Relaxed structures: Im-3m Na(110) on P6222 NbSi2(0001)

8 cells of Na(110) on 5 of NbSi2(0001), with [001] along [1-100]; the film is strained by +1.1% and −0.9% in the plane and +0.4% along its normal. The learned potential PET-MAD placed the film on the substrate, for up to three pairs of terminations. DFT then relaxed up to 6 Å on each side of the interface, with the rest of the substrate held and the rest of the film rigid, and the same atoms of each slab alone.

The interface (Na32Nb30Si60), relaxed in r2SCAN+rVV10:
122
Lattice="0 8.2871 0 -11.9614 -4.1436 0 0 0 35.84" pbc="T T F"
Si -9.515 -1.365 6.699
Si -4.73 -1.365 6.699
Si -9.63 1.371 6.701
Si -4.846 1.371 6.701
Si -0.061 1.371 6.701
Si -11.907 2.779 6.699
Si -7.123 2.779 6.699
Si -2.338 2.779 6.699
Si -7.238 5.514 6.701
Si -2.454 5.514 6.701
Nb -7.176 0.003 6.761
Nb -2.391 0.003 6.761
Nb -9.568 4.147 6.761
Nb -4.784 4.147 6.761
Nb 0.001 4.147 6.761
Nb -10.769 -2.069 8.897
Nb -5.985 -2.069 8.897
Si -8.431 -0.651 8.879
Si -3.646 -0.651 8.879
Si -10.715 0.658 8.882
Si -5.931 0.658 8.882
Si -1.146 0.658 8.882
Nb -8.377 2.074 8.897
Nb -3.592 2.074 8.897
Si -10.823 3.492 8.879
Si -6.039 3.492 8.879
Si -1.254 3.492 8.879
Si -8.323 4.801 8.882
Si -3.539 4.801 8.882
Nb -1.2 6.218 8.897
Si -10.814 -3.487 11.065
Nb -8.373 -2.07 11.064
Si -10.713 -0.653 11.068
Si -5.929 -0.652 11.068
Si -8.422 0.657 11.065
Si -3.637 0.657 11.065
Nb -10.765 2.074 11.064
Nb -5.981 2.074 11.064
Nb -1.196 2.074 11.064
Si -8.321 3.491 11.068
Si -3.537 3.491 11.068
Si -6.029 4.801 11.065
Si -1.245 4.801 11.065
Nb -3.588 6.218 11.064
Si -1.144 7.635 11.068
Si -4.773 -1.315 13.243
Si -4.798 1.317 13.242
Si -7.174 2.82 13.245
Nb -4.786 4.144 13.231
Si -2.39 5.474 13.243
Si -11.954 -2.796 13.302
Si -9.574 -1.344 13.305
Nb -11.957 0.004 13.279
Nb -7.186 -0.004 13.262
Nb -2.381 0.01 13.266
Si -9.591 1.315 13.265
Si -11.942 2.827 13.272
Si -2.373 2.833 13.252
Nb -9.575 4.14 13.28
Si -7.195 5.458 13.254
Nb -5.979 -2.061 15.41
Si -3.674 -0.647 15.427
Si -5.909 0.659 15.437
Nb -8.365 2.058 15.425
Nb -3.585 2.067 15.401
Si -6.035 3.474 15.402
Si -3.536 4.815 15.387
Nb -1.218 6.244 15.443
Si -8.447 -0.639 15.5
Si -10.676 0.64 15.509
Si -1.106 0.652 15.518
Si -10.861 3.494 15.51
Si -1.283 3.508 15.462
Si -8.287 4.783 15.472
Nb -10.756 -2.078 15.577
Nb -5.926 2.088 17.511
Si -3.65 3.576 17.539
Nb -3.642 6.196 17.488
Nb -8.211 -2.069 17.571
Nb -10.769 2.079 17.609
Nb -1.402 2.1 17.575
Si -5.96 4.737 17.57
Si -1.332 4.853 17.636
Si -5.912 -0.611 17.674
Si -3.667 0.606 17.653
Si -8.231 0.664 17.739
Si -8.209 3.397 17.654
Si -11.171 -0.549 17.82
Si -1.425 7.671 17.775
Si -10.232 4.647 17.974
Na -9.621 -0.988 20.32
Na -0.128 0.701 20.297
Na -3.25 -0.752 20.391
Na -6.567 0.663 20.384
Na -3.468 2.886 20.385
Na -9.125 3.066 20.43
Na -0.53 5.086 20.412
Na -6.284 5.314 20.396
Na -3.461 5.176 23.349
Na -9.402 -3.126 23.421
Na -9.492 0.974 23.447
Na -6.427 3.01 23.361
Na -0.52 2.974 23.377
Na -6.473 -1.083 23.502
Na -3.472 0.967 23.51
Na -0.445 7.195 23.476
Na -9.455 -1.095 26.467
Na -3.474 -1.095 26.467
Na -6.465 0.977 26.467
Na -0.484 0.977 26.467
Na -9.455 3.049 26.467
Na -3.474 3.049 26.467
Na -6.465 5.12 26.467
Na -0.484 5.12 26.467
Na -9.443 -3.17 29.359
Na -6.453 -1.099 29.359
Na -9.443 0.973 29.359
Na -3.463 0.973 29.359
Na -6.453 3.045 29.359
Na -0.472 3.045 29.359
Na -3.463 5.117 29.359
Na -0.472 7.189 29.359

The strained slab of Im-3m Na(110) alone (Na32), relaxed in r2SCAN+rVV10:
32
Lattice="0 8.2871 0 -11.9614 -4.1436 0 0 0 22.4" pbc="T T F"
Na -9.463 -1.073 6.565
Na -3.482 -1.073 6.565
Na -6.472 0.999 6.565
Na -0.492 0.999 6.565
Na -9.463 3.07 6.565
Na -3.482 3.07 6.565
Na -6.472 5.142 6.565
Na -0.492 5.142 6.565
Na -9.473 -3.144 9.607
Na -6.482 -1.072 9.607
Na -9.473 1 9.607
Na -3.492 0.999 9.607
Na -6.482 3.071 9.607
Na -0.502 3.071 9.607
Na -3.492 5.143 9.607
Na -0.502 7.215 9.607
Na -9.475 -1.07 12.666
Na -3.495 -1.07 12.666
Na -6.485 1.002 12.666
Na -0.504 1.002 12.666
Na -9.475 3.074 12.666
Na -3.495 3.074 12.666
Na -6.485 5.145 12.666
Na -0.504 5.145 12.666
Na -9.464 -3.146 15.557
Na -6.473 -1.074 15.557
Na -9.464 0.998 15.557
Na -3.483 0.998 15.557
Na -6.473 3.07 15.557
Na -0.493 3.07 15.557
Na -3.483 5.142 15.557
Na -0.493 7.213 15.557
